Relaxed point defects in Cu2ZnSiTe4 (I-42m)

Each is one defect in a periodic cell, named by the atoms that it adds and removes. Nearby atoms may have rearranged, and its site needn't be the most stable one. Unless it was free, the lattice is the bulk crystal's, which may come from another functional.

Zn in place of one Te atom (Cu12Si6Te23Zn7, charge -3, atomic moments summing to 0.6 μB), relaxed in r2SCAN+rVV10:
48
Lattice="2.9735 -8.9205 -5.9213 2.9735 8.9205 -5.9213 8.9205 -2.9735 5.9213" pbc="T T T"
Zn 5.951 0.07 -11.642
Te 7.342 -0.904 -9.708
Cu 5.889 -2.794 -8.777
Zn 6.872 1.228 -7.778
Te 7.414 -4.465 -7.576
Te 10.385 -1.406 -7.603
Te 4.569 4.49 -7.386
Te 4.256 -1.539 -7.298
Si 6.011 -5.915 -5.968
Zn 8.87 -2.884 -6.013
Si 5.832 0.051 -6.019
Si 11.831 -0.089 -5.874
Zn 3.02 2.97 -5.903
Si 5.906 5.935 -5.56
Te 7.598 4.171 -4.647
Te 10.468 -4.393 -4.453
Te 10.378 1.476 -4.49
Te 7.514 -7.305 -4.437
Te 4.62 -4.447 -4.395
Te 7.343 -1.418 -4.442
Te 4.432 1.384 -4.317
Te 13.367 -1.362 -4.233
Cu 6.005 2.974 -3.05
Cu 8.843 5.803 -3.067
Cu 9.051 -5.878 -2.971
Cu 3.019 -5.758 -3.026
Cu 8.905 0.013 -3.015
Cu 6.035 -2.937 -2.89
Cu 11.879 -2.944 -2.89
Cu 11.822 2.882 -2.866
Cu 2.971 -0.079 -2.845
Cu 6.112 -8.248 -2.531
Te 10.334 -7.543 -1.499
Te 7.541 -4.445 -1.517
Te 10.333 -1.484 -1.501
Te 1.525 1.517 -1.481
Te 7.488 1.54 -1.525
Te 10.394 4.476 -1.45
Te 4.41 -1.626 -1.437
Zn 5.843 -6.524 -0.68
Si 8.932 -2.999 0.019
Zn 5.959 -0.056 -0.032
Si 8.929 3.005 0.016
Zn 11.737 -6.044 0.12
Te 10.298 -4.444 1.65
Te 7.489 -1.554 1.563
Te 10.424 1.608 1.562
Cu 8.972 0.014 2.954

Zn in place of one Si atom (Cu12Si5Te24Zn7, charge -2), relaxed in r2SCAN+rVV10:
48
Lattice="2.9735 -8.9205 -5.9213 2.9735 8.9205 -5.9213 8.9205 -2.9735 5.9213" pbc="T T T"
Zn 5.924 0.004 -11.786
Cu 5.902 -2.992 -8.9
Te 7.374 -4.484 -7.451
Te 4.47 -1.466 -7.5
Te 10.435 -1.452 -7.458
Te 7.424 1.475 -7.482
Te 4.509 4.503 -7.451
Zn 8.898 2.944 -5.962
Si 5.934 -5.922 -5.923
Zn 8.861 -2.947 -5.872
Zn 5.933 0.003 -5.921
Si 11.873 -0.011 -5.916
Zn 3.014 2.931 -5.873
Si 5.946 5.953 -5.913
Te 7.406 -7.392 -4.434
Te 4.509 -4.466 -4.4
Te 10.431 -4.511 -4.424
Te 7.42 -1.464 -4.354
Te 10.449 1.438 -4.378
Te 7.391 4.507 -4.384
Te 4.508 7.383 -4.358
Te 13.318 -1.419 -4.349
Te 4.479 1.48 -4.344
Cu 5.962 -8.894 -2.967
Cu 8.922 -5.957 -2.972
Cu 3.009 -5.921 -2.964
Cu 11.876 -3.006 -2.981
Cu 8.948 -0.042 -2.952
Cu 11.899 2.969 -2.954
Cu 8.92 5.949 -2.954
Cu 6.001 -2.994 -2.941
Cu 2.961 0.031 -2.944
Cu 5.927 2.995 -2.945
Te 4.408 -1.555 -1.566
Te 7.496 1.533 -1.587
Te 10.346 -7.498 -1.529
Te 7.507 -4.438 -1.498
Te 10.399 -1.543 -1.515
Te 1.496 1.519 -1.497
Te 10.365 4.409 -1.521
Zn 11.924 -5.915 -0.073
Zn 5.948 0.004 -0.067
Si 8.95 -2.973 0.005
Si 8.899 2.961 -0.002
Te 10.377 -4.42 1.545
Te 7.471 -1.527 1.515
Te 10.347 1.513 1.497
Cu 8.919 -0.007 2.961

Si in place of one Cu atom (Cu11Si7Te24Zn6, charge +3), relaxed in r2SCAN+rVV10:
48
Lattice="2.9735 -8.9205 -5.9213 2.9735 8.9205 -5.9213 8.9205 -2.9735 5.9213" pbc="T T T"
Cu 5.959 -3.003 -8.882
Te 4.504 -1.499 -7.462
Te 7.409 1.412 -7.465
Te 7.369 -4.509 -7.422
Te 10.445 -1.449 -7.447
Te 4.465 4.511 -7.431
Si 5.987 -6.043 -5.95
Zn 8.92 -2.99 -5.905
Si 5.836 -0.041 -5.878
Te 7.432 -7.379 -4.374
Te 4.516 -4.454 -4.412
Te 10.496 -4.479 -4.394
Te 13.312 -1.495 -4.403
Te 7.361 -1.441 -4.398
Te 10.395 1.436 -4.394
Te 4.537 7.33 -4.377
Te 4.499 1.46 -4.35
Te 7.395 4.483 -4.339
Cu 5.979 -8.927 -3.016
Si 2.964 -5.939 -2.975
Cu 8.961 -5.916 -2.979
Cu 2.965 -0.006 -2.968
Cu 8.881 -0.012 -2.957
Cu 11.866 2.958 -3
Cu 5.942 -2.956 -2.918
Cu 11.906 -2.996 -2.89
Cu 5.938 2.976 -2.912
Te 10.373 -7.491 -1.578
Te 7.505 -4.407 -1.569
Te 10.329 -1.547 -1.555
Te 1.523 1.529 -1.565
Te 4.43 -1.492 -1.537
Te 7.492 1.546 -1.535
Te 10.387 4.418 -1.532
Si 8.872 -8.835 -0.047
Zn 11.75 -5.883 -0.041
Zn 5.998 -5.833 0.016
Si 8.89 -2.956 0.007
Si 3.096 -2.945 0.036
Zn 0.125 -0.075 -0.046
Zn 5.986 0.02 0.001
Si 8.937 2.976 -0.003
Zn 11.799 -0.119 0.056
Te 10.331 -4.391 1.547
Te 7.466 -1.523 1.54
Te 10.381 1.537 1.527
Cu 8.935 -0.001 2.927
Cu 5.955 -2.971 2.968

Si in place of one Zn atom (Cu12Si7Te24Zn5, charge +1, atomic moments summing to 0.6 μB), relaxed in r2SCAN+rVV10:
48
Lattice="2.9735 -8.9205 -5.9213 2.9735 8.9205 -5.9213 8.9205 -2.9735 5.9213" pbc="T T T"
Si 5.953 0.016 -11.716
Cu 5.95 -2.967 -8.888
Cu 8.905 -0.011 -8.89
Cu 5.934 2.953 -8.894
Te 7.364 -4.533 -7.471
Te 4.507 -1.443 -7.47
Te 10.436 -1.448 -7.469
Te 7.375 1.427 -7.468
Te 4.514 4.485 -7.453
Si 5.932 -5.947 -5.891
Zn 8.887 -2.972 -5.931
Si 5.937 0 -5.919
Zn 2.976 2.962 -5.906
Te 7.382 -7.392 -4.383
Te 4.487 -4.503 -4.386
Te 10.439 -4.49 -4.389
Te 7.385 -1.433 -4.387
Te 13.242 -1.365 -4.412
Te 4.504 1.439 -4.366
Te 10.412 1.497 -4.365
Te 7.444 4.464 -4.362
Te 4.582 7.304 -4.417
Cu 8.924 -5.951 -2.973
Cu 5.956 -2.981 -2.976
Cu 11.897 -2.976 -2.965
Cu 2.969 -0.033 -2.963
Cu 8.916 0.002 -2.959
Cu 5.956 2.967 -2.95
Te 7.478 -4.424 -1.562
Te 10.349 -7.486 -1.546
Te 4.432 -1.55 -1.546
Te 10.375 -1.523 -1.544
Te 1.498 1.479 -1.545
Te 7.503 1.551 -1.53
Te 10.425 4.458 -1.509
Si 8.829 -8.842 -0.018
Zn 5.949 -5.948 -0.025
Zn 11.887 -5.95 -0.019
Si 3.061 -3.053 -0.016
Si 8.921 -2.978 -0.029
Zn 5.939 0.008 -0.005
Si 8.92 2.978 0.048
Te 10.364 -4.414 1.509
Te 7.482 -1.535 1.504
Te 10.36 1.521 1.564
Cu 8.955 -5.932 2.972
Cu 5.977 -2.958 2.967
Cu 8.898 -0.032 2.969

Zn in place of one Cu atom (Cu31Si16Te64Zn17, charge +1), relaxed in r2SCAN+rVV10:
128
Lattice="0 -11.894 -11.8426 -11.894 0 -11.8426 11.894 0 -11.8426" pbc="T T T"
Zn 0 -8.923 -32.561
Te 1.503 -10.487 -31.09
Zn -3.024 -8.969 -29.56
Te -1.44 -10.454 -28.051
Te 4.515 -10.461 -28.062
Te 1.441 -7.387 -28.054
Cu 0.002 -8.92 -26.631
Cu -2.973 -5.948 -26.64
Te -4.42 -10.361 -25.22
Te 1.534 -10.364 -25.217
Te 7.485 -10.365 -25.223
Te -1.532 -7.477 -25.217
Te 4.422 -7.482 -25.221
Te 1.531 -4.418 -25.22
Zn -0.003 -11.89 -23.676
Zn 5.939 -11.892 -23.679
Si -8.903 -8.956 -23.712
Si -2.973 -8.924 -23.688
Si 2.972 -8.916 -23.687
Zn -5.941 -5.948 -23.678
Zn 0.002 -5.949 -23.676
Si -2.973 -2.978 -23.686
Te 4.408 -10.36 -22.151
Te 10.331 -10.412 -22.207
Te -4.409 -7.482 -22.151
Te -7.47 -10.36 -22.146
Te -1.533 -10.358 -22.148
Te 1.533 -7.484 -22.147
Te 7.47 -7.483 -22.144
Te -1.535 -4.415 -22.148
Te 4.412 -4.414 -22.145
Te 1.54 -1.551 -22.148
Cu 2.973 -11.892 -20.724
Cu -5.935 -8.921 -20.726
Cu 0.001 -8.921 -20.725
Cu 5.936 -8.922 -20.725
Cu -8.908 -5.933 -20.706
Cu -2.971 -5.95 -20.724
Cu 2.971 -5.949 -20.727
Cu 0.001 -2.984 -20.724
Cu -2.985 -0.013 -20.705
Te -4.499 -10.454 -19.304
Te 1.443 -10.452 -19.304
Te 7.375 -10.456 -19.301
Te -7.372 -7.383 -19.304
Te -1.441 -7.391 -19.304
Te 4.5 -7.389 -19.303
Te -4.5 -4.503 -19.305
Te 1.444 -4.509 -19.299
Te 7.388 -4.502 -19.298
Te -1.442 -1.451 -19.305
Te 4.508 -1.448 -19.299
Te 10.395 -7.358 -19.249
Si -5.943 -11.891 -17.773
Zn -2.971 -8.917 -17.764
Zn 2.97 -8.923 -17.764
Si -5.939 -5.934 -17.764
Si -0.006 -5.948 -17.771
Si 5.939 -5.949 -17.772
Zn -8.914 -2.968 -17.758
Zn -2.98 -2.977 -17.756
Zn 2.971 -2.98 -17.761
Si -5.956 -0.012 -17.765
Zn -8.868 -8.87 -17.72
Si -11.865 -5.927 -17.746
Si -0.032 -0.02 -17.746
Te -1.44 -10.458 -16.234
Te 4.509 -10.455 -16.233
Te -4.509 -7.386 -16.233
Te 1.438 -7.384 -16.234
Te 7.379 -7.38 -16.22
Te -7.387 -4.507 -16.227
Te -1.438 -4.504 -16.231
Te 4.508 -4.51 -16.225
Te 10.452 -4.513 -16.227
Te -4.505 -1.438 -16.228
Te 1.44 -1.434 -16.228
Te 7.382 -1.438 -16.227
Cu -5.941 -8.921 -14.803
Cu 0.002 -8.923 -14.82
Cu 5.943 -8.922 -14.801
Cu -8.911 -5.944 -14.794
Cu -2.98 -5.939 -14.816
Cu 2.97 -5.949 -14.809
Cu -11.89 -2.979 -14.808
Cu -5.944 -2.974 -14.806
Cu -0.001 -2.97 -14.806
Cu 5.948 -2.974 -14.804
Cu -8.913 -0.01 -14.816
Cu -2.98 -0.005 -14.792
Cu 2.974 0 -14.799
Te 1.532 -10.369 -13.4
Te -1.53 -7.476 -13.401
Te 4.408 -7.478 -13.379
Te -4.418 -4.419 -13.381
Te 1.535 -4.411 -13.388
Te 7.478 -4.414 -13.38
Te -7.474 -1.531 -13.382
Te -1.529 -1.532 -13.375
Te 4.416 -1.534 -13.381
Te 10.36 -1.539 -13.391
Si -2.995 -8.886 -11.87
Zn -0.051 -5.898 -11.88
Si -8.909 -2.982 -11.854
Si -2.986 -2.967 -11.853
Zn -11.846 -0.052 -11.881
Zn -5.954 -5.94 -11.841
Si 2.97 -2.968 -11.844
Zn -5.94 -0.008 -11.842
Te 1.562 -7.43 -10.363
Te -1.541 -4.397 -10.306
Te 4.414 -4.411 -10.31
Te -4.411 -1.533 -10.302
Te 1.534 -1.532 -10.304
Te 7.478 -1.535 -10.309
Cu -2.989 -5.933 -8.903
Cu -5.946 -2.975 -8.885
Cu -0.002 -2.964 -8.883
Cu 5.948 -2.974 -8.881
Cu -8.901 -0.017 -8.905
Cu -2.969 0.001 -8.885
Te 1.442 -4.497 -7.463
Te -1.443 -1.44 -7.457
Te 4.502 -1.444 -7.463
Zn -2.972 -2.966 -5.918
Si 0.003 0.001 -5.929
Te 1.437 -1.442 -4.39
Cu -2.972 -0.001 -2.968

Cu in place of one Zn atom (Cu33Si16Te64Zn15, charge -1), relaxed in r2SCAN+rVV10:
128
Lattice="0 -11.894 -11.8426 -11.894 0 -11.8426 11.894 0 -11.8426" pbc="T T T"
Te 1.441 -10.453 -31.151
Zn 2.966 -8.927 -29.605
Te -1.442 -10.458 -28.073
Te 4.512 -10.456 -28.071
Te 1.437 -7.381 -28.072
Cu 0 -8.921 -26.649
Cu 5.951 -8.925 -26.636
Cu 2.967 -5.943 -26.636
Te -4.42 -10.366 -25.221
Te 1.531 -10.364 -25.221
Te 7.488 -10.36 -25.211
Te -1.53 -7.478 -25.221
Te 4.414 -7.48 -25.219
Te 1.533 -4.406 -25.211
Zn -5.968 -11.891 -23.678
Si -2.977 -8.921 -23.691
Si 2.973 -8.92 -23.684
Si 8.947 -8.948 -23.65
Zn -0.001 -5.933 -23.678
Zn 5.947 -5.946 -23.672
Cu -0.002 0 -23.678
Si 2.944 -2.948 -23.649
Te -7.496 -10.354 -22.154
Te 10.407 -10.405 -22.19
Te 7.479 -7.481 -22.154
Te -1.543 -4.405 -22.155
Te 4.413 -4.416 -22.153
Te 1.485 -1.49 -22.189
Te -1.538 -10.36 -22.148
Te 4.414 -10.361 -22.148
Te -4.414 -7.486 -22.147
Te 1.533 -7.482 -22.146
Cu 8.94 -11.883 -20.748
Cu -5.954 -8.927 -20.728
Cu -0.002 -8.922 -20.72
Cu 5.953 -8.922 -20.722
Cu 11.879 -8.933 -20.746
Cu 8.919 -5.951 -20.722
Cu -2.972 -5.946 -20.729
Cu 2.977 -5.947 -20.721
Cu 0.013 -2.965 -20.747
Cu 5.942 -2.977 -20.721
Cu 2.955 -0.018 -20.745
Te -4.508 -10.453 -19.296
Te 1.443 -10.453 -19.295
Te 7.402 -10.46 -19.311
Te -7.391 -7.391 -19.301
Te -1.443 -7.388 -19.296
Te 4.505 -7.395 -19.296
Te 10.456 -7.399 -19.309
Te -4.505 -4.507 -19.3
Te 1.439 -4.498 -19.309
Te 7.392 -4.503 -19.295
Te -1.441 -1.446 -19.309
Te 4.494 -1.439 -19.309
Si 5.946 -11.881 -17.768
Zn -2.967 -8.928 -17.751
Zn 8.92 -8.921 -17.769
Si -5.95 -5.947 -17.765
Si 0.011 -5.948 -17.768
Si 5.946 -5.947 -17.767
Si 11.879 -5.946 -17.767
Zn -2.969 -2.969 -17.761
Zn 2.973 -2.974 -17.767
Si -0.003 -0.001 -17.778
Si 5.944 -0.013 -17.767
Zn 2.974 -8.92 -17.749
Zn 8.919 -2.973 -17.748
Te -1.437 -10.456 -16.213
Te 4.5 -10.462 -16.217
Te -4.51 -7.387 -16.225
Te 1.433 -7.393 -16.219
Te 7.387 -7.388 -16.232
Te -7.389 -4.508 -16.223
Te -1.441 -4.516 -16.228
Te 4.507 -4.507 -16.23
Te 10.46 -4.5 -16.217
Te -4.515 -1.44 -16.229
Te 1.437 -1.439 -16.231
Te 7.393 -1.431 -16.218
Cu 2.958 -11.879 -14.776
Cu 0.02 -8.935 -14.779
Cu 5.945 -8.921 -14.805
Cu -2.971 -5.955 -14.795
Cu 2.975 -5.951 -14.805
Cu 8.92 -5.946 -14.805
Cu -5.953 -2.971 -14.793
Cu -0.001 -2.977 -14.805
Cu 5.952 -2.974 -14.804
Cu 11.877 -2.957 -14.775
Cu -2.977 -0.003 -14.805
Cu 2.974 -0.001 -14.806
Cu 8.934 -0.014 -14.778
Te -1.534 -7.491 -13.369
Te 4.418 -7.478 -13.377
Te -4.414 -4.417 -13.378
Te 1.53 -4.419 -13.379
Te 7.476 -4.419 -13.377
Te -7.489 -1.536 -13.367
Te -1.532 -1.533 -13.377
Te 4.418 -1.532 -13.378
Te 1.49 -10.405 -13.333
Te 10.402 -1.49 -13.333
Si 2.947 -8.944 -11.88
Si 8.942 -2.95 -11.88
Zn -0.001 -5.964 -11.839
Zn 5.946 -5.948 -11.842
Si -2.977 -2.976 -11.841
Si 2.973 -2.975 -11.849
Zn -0.001 0 -11.837
Zn 5.962 -0.001 -11.836
Te 1.539 -7.491 -10.311
Te -1.534 -4.416 -10.306
Te 4.411 -4.411 -10.306
Te -4.418 -1.535 -10.305
Te 1.534 -1.537 -10.304
Te 7.491 -1.542 -10.311
Cu 2.971 -5.951 -8.886
Cu -0.001 -2.976 -8.877
Cu 5.951 -2.972 -8.886
Cu -2.976 -0.002 -8.877
Cu 2.976 -0.002 -8.877
Te 1.444 -4.508 -7.453
Te -1.442 -1.443 -7.451
Te 4.508 -1.445 -7.452
Zn 2.964 -2.964 -5.907
Si -0.002 0.001 -5.912
Te 1.435 -1.436 -4.37
